Relaxed structures from a DFT study of the CsCl-type RhAl(110) / 4 atomic planes of bcc Ta(110) / CsCl-type RhAl(110) junction

They can include metastable forms and reference structures, such as a clean host or a free molecule. Learned potentials proposed many of the starting structures, and made any amorphous part.

The stack (40 Al, 40 Rh and 24 Ta atoms), relaxed in r2SCAN under constraints:
104
Lattice="5.8794 0 0 0 8.3148 0 0 0 42" pbc="T T F"
Al 1.47 0 6.5
Al 4.41 0 6.5
Rh 0 2.079 6.5
Rh 2.94 2.079 6.5
Al 1.47 4.157 6.5
Al 4.41 4.157 6.5
Rh 0 6.236 6.5
Rh 2.94 6.236 6.5
Rh 0 0 8.626
Rh 2.94 0 8.626
Al 1.47 2.079 8.626
Al 4.41 2.079 8.626
Rh 0 4.157 8.626
Rh 2.94 4.157 8.626
Al 1.47 6.236 8.626
Al 4.41 6.236 8.626
Rh 0 2.079 10.741
Rh 2.94 2.079 10.741
Al 1.468 4.161 10.734
Al 4.408 4.161 10.734
Al 1.472 8.312 10.734
Al 4.412 8.312 10.734
Rh 0 6.236 10.756
Rh 2.94 6.236 10.756
Rh 0.007 0.006 12.85
Rh 2.947 0.006 12.85
Al 1.47 2.079 12.871
Al 4.41 2.079 12.871
Rh 2.933 4.152 12.85
Rh 5.872 4.152 12.85
Al 1.47 6.236 12.916
Al 4.41 6.236 12.916
Al 1.501 0.018 14.991
Al 4.441 0.018 14.991
Rh 0 2.079 15.003
Rh 2.94 2.079 15.003
Al 1.439 4.14 14.992
Al 4.378 4.14 14.992
Rh 0 6.236 15.029
Rh 2.94 6.236 15.029
Ta 1.47 2.079 17.343
Ta 4.41 2.079 17.343
Ta 2.815 4.744 17.361
Ta 5.755 4.744 17.361
Ta 0.124 7.729 17.361
Ta 3.064 7.729 17.361
Ta 1.47 6.237 19.528
Ta 4.409 6.237 19.528
Ta 2.427 0.731 19.668
Ta 5.367 0.731 19.668
Ta 0.512 3.428 19.668
Ta 3.452 3.428 19.668
Ta 2.427 4.888 21.831
Ta 5.367 4.888 21.831
Ta 0.512 7.585 21.831
Ta 3.452 7.585 21.831
Ta 1.47 2.079 21.971
Ta 4.41 2.079 21.971
Ta 2.815 0.587 24.138
Ta 5.755 0.587 24.138
Ta 0.124 3.572 24.138
Ta 3.064 3.572 24.138
Ta 1.47 6.237 24.156
Ta 4.409 6.237 24.156
Rh 0 2.08 26.47
Rh 2.94 2.08 26.47
Al 1.501 4.177 26.508
Al 4.441 4.177 26.508
Rh 0 6.238 26.496
Rh 2.939 6.238 26.496
Al 1.438 8.299 26.508
Al 4.378 8.299 26.508
Al 1.47 2.08 28.583
Al 4.409 2.08 28.583
Rh 0.007 4.165 28.649
Rh 2.947 4.165 28.649
Al 1.47 6.238 28.629
Al 4.409 6.238 28.629
Rh 2.932 8.311 28.649
Rh 5.872 8.311 28.649
Rh 0 2.08 30.743
Rh 2.94 2.08 30.743
Al 1.468 0.005 30.766
Al 4.407 0.005 30.766
Al 1.472 4.156 30.766
Al 4.411 4.156 30.766
Rh 0 6.238 30.758
Rh 2.94 6.238 30.758
Rh 0 0.002 32.873
Rh 2.94 0.002 32.873
Al 1.47 2.08 32.873
Al 4.409 2.08 32.873
Rh 0 4.159 32.873
Rh 2.94 4.159 32.873
Al 1.47 6.238 32.873
Al 4.409 6.238 32.873
Al 1.47 0.002 34.999
Al 4.409 0.002 34.999
Rh 0 2.08 34.999
Rh 2.94 2.08 34.999
Al 1.47 4.159 34.999
Al 4.409 4.159 34.999
Rh 0 6.238 34.999
Rh 2.94 6.238 34.999

The stack (40 Al, 40 Rh and 24 Ta atoms), relaxed in r2SCAN under constraints:
104
Lattice="5.8794 0 0 0 8.3148 0 0 0 42" pbc="T T F"
Al 1.47 0 6.5
Al 4.41 0 6.5
Rh 0 2.079 6.5
Rh 2.94 2.079 6.5
Al 1.47 4.157 6.5
Al 4.41 4.157 6.5
Rh 0 6.236 6.5
Rh 2.94 6.236 6.5
Rh 0 0 8.626
Rh 2.94 0 8.626
Al 1.47 2.079 8.626
Al 4.41 2.079 8.626
Rh 0 4.157 8.626
Rh 2.94 4.157 8.626
Al 1.47 6.236 8.626
Al 4.41 6.236 8.626
Al 1.468 0.003 10.734
Al 4.408 0.003 10.734
Al 1.472 4.154 10.735
Al 4.411 4.154 10.735
Rh 0 6.236 10.741
Rh 2.94 6.236 10.741
Rh 0 2.079 10.755
Rh 2.939 2.079 10.755
Rh 2.932 8.31 12.849
Rh 5.872 8.31 12.849
Al 1.469 2.079 12.916
Al 4.409 2.079 12.916
Rh 0.007 4.163 12.851
Rh 2.946 4.163 12.851
Al 1.47 6.236 12.87
Al 4.41 6.236 12.87
Rh 2.938 2.078 15.029
Rh 5.877 2.078 15.029
Al 1.501 4.173 14.998
Al 4.441 4.173 14.998
Rh 0.001 6.236 14.997
Rh 2.941 6.236 14.998
Al 1.439 8.295 14.993
Al 4.379 8.295 14.993
Ta 1.476 6.217 17.338
Ta 4.416 6.217 17.338
Ta 2.824 0.589 17.358
Ta 5.763 0.589 17.358
Ta 0.13 3.55 17.373
Ta 3.07 3.55 17.373
Ta 1.492 2.08 19.568
Ta 4.432 2.08 19.568
Ta 0.531 7.586 19.642
Ta 3.471 7.586 19.642
Ta 2.402 4.856 19.675
Ta 5.341 4.856 19.675
Ta 2.51 0.669 21.838
Ta 5.45 0.669 21.838
Ta 0.48 3.445 21.945
Ta 3.42 3.445 21.945
Ta 1.441 6.254 21.872
Ta 4.381 6.254 21.872
Ta 1.842 1.975 24.141
Ta 4.782 1.975 24.141
Ta 2.088 4.936 24.156
Ta 5.028 4.936 24.156
Ta 0.496 7.622 24.176
Ta 3.436 7.623 24.176
Al 0.471 1.352 26.516
Al 3.41 1.352 26.516
Rh 1.974 3.448 26.485
Rh 4.914 3.448 26.485
Al 0.533 5.545 26.521
Al 3.473 5.545 26.521
Rh 1.971 7.604 26.516
Rh 4.911 7.604 26.516
Al 0.503 3.446 28.598
Al 3.443 3.446 28.598
Al 0.502 7.604 28.644
Al 3.442 7.604 28.644
Rh 1.965 1.362 28.663
Rh 4.905 1.362 28.663
Rh 1.979 5.53 28.665
Rh 4.919 5.53 28.665
Al 0.501 1.371 30.779
Al 3.44 1.371 30.779
Rh 1.973 3.446 30.758
Rh 4.912 3.446 30.758
Al 0.504 5.522 30.78
Al 3.444 5.522 30.78
Rh 1.972 7.604 30.773
Rh 4.912 7.604 30.773
Rh 1.972 1.367 32.888
Rh 4.912 1.367 32.888
Al 0.503 3.446 32.888
Al 3.442 3.446 32.888
Rh 1.972 5.525 32.888
Rh 4.912 5.525 32.888
Al 0.503 7.603 32.888
Al 3.442 7.603 32.888
Al 0.503 1.367 35.014
Al 3.442 1.367 35.014
Rh 1.972 3.446 35.014
Rh 4.912 3.446 35.014
Al 0.503 5.525 35.014
Al 3.442 5.525 35.014
Rh 1.972 7.603 35.014
Rh 4.912 7.603 35.014

The stack (40 Al, 40 Rh and 24 Ta atoms), relaxed in r2SCAN under constraints:
104
Lattice="5.8794 0 0 0 8.3148 0 0 0 42" pbc="T T F"
Al 1.47 0 6.5
Al 4.41 0 6.5
Rh 0 2.079 6.5
Rh 2.94 2.079 6.5
Al 1.47 4.157 6.5
Al 4.41 4.157 6.5
Rh 0 6.236 6.5
Rh 2.94 6.236 6.5
Rh 0 0 8.626
Rh 2.94 0 8.626
Al 1.47 2.079 8.626
Al 4.41 2.079 8.626
Rh 0 4.157 8.626
Rh 2.94 4.157 8.626
Al 1.47 6.236 8.626
Al 4.41 6.236 8.626
Rh 0 2.078 10.741
Rh 2.94 2.078 10.741
Al 1.468 4.161 10.734
Al 4.408 4.161 10.734
Al 1.472 8.311 10.734
Al 4.411 8.311 10.734
Rh 0 6.236 10.756
Rh 2.94 6.236 10.756
Rh 2.933 4.152 12.85
Rh 5.873 4.152 12.85
Rh 0.007 0.005 12.851
Rh 2.946 0.005 12.851
Al 1.47 2.079 12.869
Al 4.41 2.079 12.869
Al 1.47 6.236 12.916
Al 4.409 6.236 12.916
Al 1.5 0.017 14.996
Al 4.439 0.017 14.996
Rh 0.001 2.079 14.999
Rh 2.94 2.079 14.999
Al 1.44 4.14 14.994
Al 4.38 4.14 14.994
Rh 2.939 6.236 15.03
Rh 5.879 6.236 15.03
Ta 1.473 2.074 17.336
Ta 4.412 2.074 17.336
Ta 2.822 4.752 17.364
Ta 5.762 4.752 17.364
Ta 0.121 7.717 17.37
Ta 3.06 7.717 17.37
Ta 0.533 3.433 19.649
Ta 3.472 3.433 19.649
Ta 1.474 6.241 19.556
Ta 4.413 6.241 19.556
Ta 2.417 0.708 19.669
Ta 5.357 0.708 19.669
Ta 2.502 4.849 21.846
Ta 5.442 4.849 21.846
Ta 1.448 2.084 21.878
Ta 4.387 2.084 21.878
Ta 0.482 7.61 21.92
Ta 3.421 7.61 21.92
Ta 0.503 3.466 24.109
Ta 3.443 3.466 24.109
Ta 1.615 6.175 24.145
Ta 4.554 6.175 24.145
Ta 2.321 0.744 24.158
Ta 5.26 0.743 24.158
Rh 0.554 1.384 26.501
Rh 3.494 1.384 26.501
Al 1.977 3.447 26.511
Al 4.916 3.447 26.511
Rh 0.461 5.511 26.493
Rh 3.401 5.511 26.493
Al 1.98 7.605 26.548
Al 4.92 7.605 26.548
Al 1.994 1.377 28.625
Al 4.933 1.377 28.625
Al 1.962 5.521 28.621
Al 4.901 5.521 28.621
Rh 0.508 3.45 28.682
Rh 3.448 3.45 28.682
Rh 0.508 7.606 28.66
Rh 3.448 7.606 28.66
Rh 0.511 1.365 30.773
Rh 3.451 1.365 30.773
Al 1.978 3.45 30.783
Al 4.917 3.45 30.783
Rh 0.505 5.533 30.772
Rh 3.445 5.533 30.772
Al 1.978 7.606 30.785
Al 4.918 7.606 30.785
Al 1.978 1.371 32.893
Al 4.918 1.371 32.893
Rh 0.508 3.449 32.893
Rh 3.448 3.449 32.893
Al 1.978 5.528 32.893
Al 4.918 5.528 32.893
Rh 0.508 7.607 32.893
Rh 3.448 7.607 32.893
Rh 0.508 1.371 35.019
Rh 3.448 1.371 35.019
Al 1.978 3.449 35.019
Al 4.918 3.449 35.019
Rh 0.508 5.528 35.019
Rh 3.448 5.528 35.019
Al 1.978 7.607 35.019
Al 4.918 7.607 35.019

The stack (40 Al, 40 Rh and 24 Ta atoms), relaxed in r2SCAN under constraints:
104
Lattice="5.8794 0 0 0 8.3148 0 0 0 42" pbc="T T F"
Al 1.47 0 6.5
Al 4.41 0 6.5
Rh 0 2.079 6.5
Rh 2.94 2.079 6.5
Al 1.47 4.157 6.5
Al 4.41 4.157 6.5
Rh 0 6.236 6.5
Rh 2.94 6.236 6.5
Rh 0 0 8.626
Rh 2.94 0 8.626
Al 1.47 2.079 8.626
Al 4.41 2.079 8.626
Rh 0 4.157 8.626
Rh 2.94 4.157 8.626
Al 1.47 6.236 8.626
Al 4.41 6.236 8.626
Al 1.47 0 10.734
Al 4.41 0 10.734
Rh 0.003 2.073 10.746
Rh 2.943 2.073 10.746
Al 1.47 4.157 10.737
Al 4.41 4.157 10.737
Rh 2.937 6.242 10.746
Rh 5.876 6.242 10.746
Rh 0 4.157 12.838
Rh 2.94 4.157 12.838
Rh 0 0 12.859
Rh 2.94 0 12.859
Al 1.486 2.086 12.895
Al 4.425 2.086 12.895
Al 1.454 6.229 12.895
Al 4.394 6.229 12.895
Al 1.47 0 14.972
Al 4.41 0 14.972
Rh 0.045 2.095 15.019
Rh 2.985 2.095 15.019
Al 1.47 4.157 15.013
Al 4.41 4.157 15.013
Rh 2.894 6.22 15.019
Rh 5.834 6.22 15.019
Ta 1.817 1.452 17.364
Ta 4.757 1.451 17.364
Ta 0 4.158 17.416
Ta 2.94 4.158 17.416
Ta 1.122 6.865 17.364
Ta 4.061 6.865 17.364
Ta 0 0.001 19.567
Ta 2.939 0.001 19.567
Ta 0.948 2.793 19.661
Ta 3.889 2.792 19.661
Ta 1.99 5.524 19.661
Ta 4.93 5.525 19.661
Ta 1.99 1.367 21.854
Ta 4.93 1.367 21.854
Ta -0.001 4.158 21.948
Ta 2.94 4.158 21.949
Ta 0.949 6.949 21.854
Ta 3.888 6.95 21.855
Ta 2.938 0.001 24.099
Ta 5.878 0.001 24.099
Ta 1.122 2.708 24.152
Ta 4.062 2.707 24.152
Ta 1.817 5.609 24.152
Ta 4.756 5.609 24.152
Al 1.468 0.003 26.503
Al 4.408 0.003 26.503
Rh 2.892 2.066 26.497
Rh 5.832 2.066 26.497
Al 1.467 4.16 26.544
Al 4.407 4.16 26.544
Rh 0.043 6.255 26.496
Rh 2.983 6.255 26.496
Al 1.452 2.074 28.621
Al 4.392 2.074 28.621
Al 1.483 6.245 28.621
Al 4.423 6.245 28.621
Rh 2.938 0.002 28.678
Rh 5.877 0.002 28.678
Rh 2.937 4.16 28.656
Rh 5.877 4.16 28.656
Al 1.468 0.002 30.779
Al 4.407 0.002 30.779
Rh 2.934 2.087 30.77
Rh 5.874 2.087 30.77
Al 1.468 4.16 30.781
Al 4.407 4.16 30.781
Rh 0.001 6.233 30.77
Rh 2.941 6.233 30.77
Rh 2.937 0.002 32.89
Rh 5.877 0.002 32.89
Al 1.468 2.081 32.89
Al 4.407 2.081 32.89
Rh 2.937 4.16 32.89
Rh 5.877 4.16 32.89
Al 1.468 6.238 32.89
Al 4.407 6.238 32.89
Al 1.468 0.002 35.016
Al 4.407 0.002 35.016
Rh 2.937 2.081 35.016
Rh 5.877 2.081 35.016
Al 1.468 4.16 35.016
Al 4.407 4.16 35.016
Rh 2.937 6.238 35.016
Rh 5.877 6.238 35.016

One of the parted halves (20 Al, 20 Rh and 24 Ta atoms), relaxed in r2SCAN with the first 16 atoms held:
64
Lattice="5.8794 0 0 0 8.3148 0 0 0 42" pbc="T T F"
Al 1.47 0 6.5
Al 4.41 0 6.5
Rh 0 2.079 6.5
Rh 2.94 2.079 6.5
Al 1.47 4.157 6.5
Al 4.41 4.157 6.5
Rh 0 6.236 6.5
Rh 2.94 6.236 6.5
Rh 0 0 8.626
Rh 2.94 0 8.626
Al 1.47 2.079 8.626
Al 4.41 2.079 8.626
Rh 0 4.157 8.626
Rh 2.94 4.157 8.626
Al 1.47 6.236 8.626
Al 4.41 6.236 8.626
Rh 0 2.078 10.741
Rh 2.94 2.079 10.741
Al 1.468 4.161 10.735
Al 4.408 4.161 10.735
Al 1.471 8.311 10.735
Al 4.411 8.311 10.735
Rh 0 6.236 10.756
Rh 2.939 6.236 10.756
Rh 0.006 0.005 12.851
Rh 2.946 0.005 12.852
Al 1.47 2.078 12.87
Al 4.41 2.078 12.87
Rh 2.934 4.152 12.851
Rh 5.873 4.152 12.851
Al 1.47 6.235 12.919
Al 4.409 6.236 12.919
Al 1.497 0.016 14.996
Al 4.437 0.016 14.996
Rh 0 2.078 14.999
Rh 2.94 2.078 14.999
Al 1.442 4.14 14.996
Al 4.382 4.14 14.996
Rh 0 6.235 15.033
Rh 2.94 6.235 15.033
Ta 1.469 2.076 17.336
Ta 4.409 2.076 17.336
Ta 2.827 4.745 17.371
Ta 5.767 4.746 17.37
Ta 0.111 7.721 17.371
Ta 3.051 7.721 17.371
Ta 1.469 6.232 19.544
Ta 4.409 6.232 19.543
Ta 2.408 0.723 19.66
Ta 5.347 0.723 19.66
Ta 0.529 3.426 19.66
Ta 3.468 3.426 19.66
Ta 1.468 2.075 21.932
Ta 4.409 2.075 21.932
Ta 2.459 4.857 21.882
Ta 5.399 4.857 21.881
Ta 0.479 7.607 21.881
Ta 3.418 7.607 21.882
Ta 1.469 6.236 24.048
Ta 4.412 6.227 24.048
Ta 2.463 0.66 24.056
Ta 5.406 0.654 24.057
Ta 0.474 3.494 24.057
Ta 3.415 3.492 24.057

One of the parted halves (20 Al and 20 Rh atoms), relaxed in r2SCAN with the first 16 atoms held:
40
Lattice="5.8794 0 0 0 8.3148 0 0 0 42" pbc="T T F"
Rh 0 0.002 32.873
Rh 2.94 0.002 32.873
Al 1.47 2.08 32.873
Al 4.409 2.08 32.873
Rh 0 4.159 32.873
Rh 2.94 4.159 32.873
Al 1.47 6.238 32.873
Al 4.409 6.238 32.873
Al 1.47 0.002 34.999
Al 4.409 0.002 34.999
Rh 0 2.08 34.999
Rh 2.94 2.08 34.999
Al 1.47 4.159 34.999
Al 4.409 4.159 34.999
Rh 0 6.238 34.999
Rh 2.94 6.238 34.999
Al 1.47 0.005 26.411
Al 4.409 0.005 26.412
Al 1.47 4.162 26.411
Al 4.409 4.162 26.411
Rh 0 2.084 26.601
Rh 2.939 2.084 26.601
Rh 0 6.241 26.601
Rh 2.939 6.241 26.601
Al 1.47 2.083 28.605
Al 4.409 2.083 28.605
Al 1.47 6.241 28.605
Al 4.409 6.241 28.605
Rh 0 0.005 28.671
Rh 2.939 0.004 28.671
Rh 0 4.162 28.671
Rh 2.939 4.162 28.671
Al 1.47 0.003 30.75
Al 4.409 0.003 30.75
Rh 0 2.082 30.762
Rh 2.939 2.082 30.762
Al 1.47 4.16 30.75
Al 4.409 4.161 30.75
Rh 0 6.239 30.762
Rh 2.94 6.239 30.762
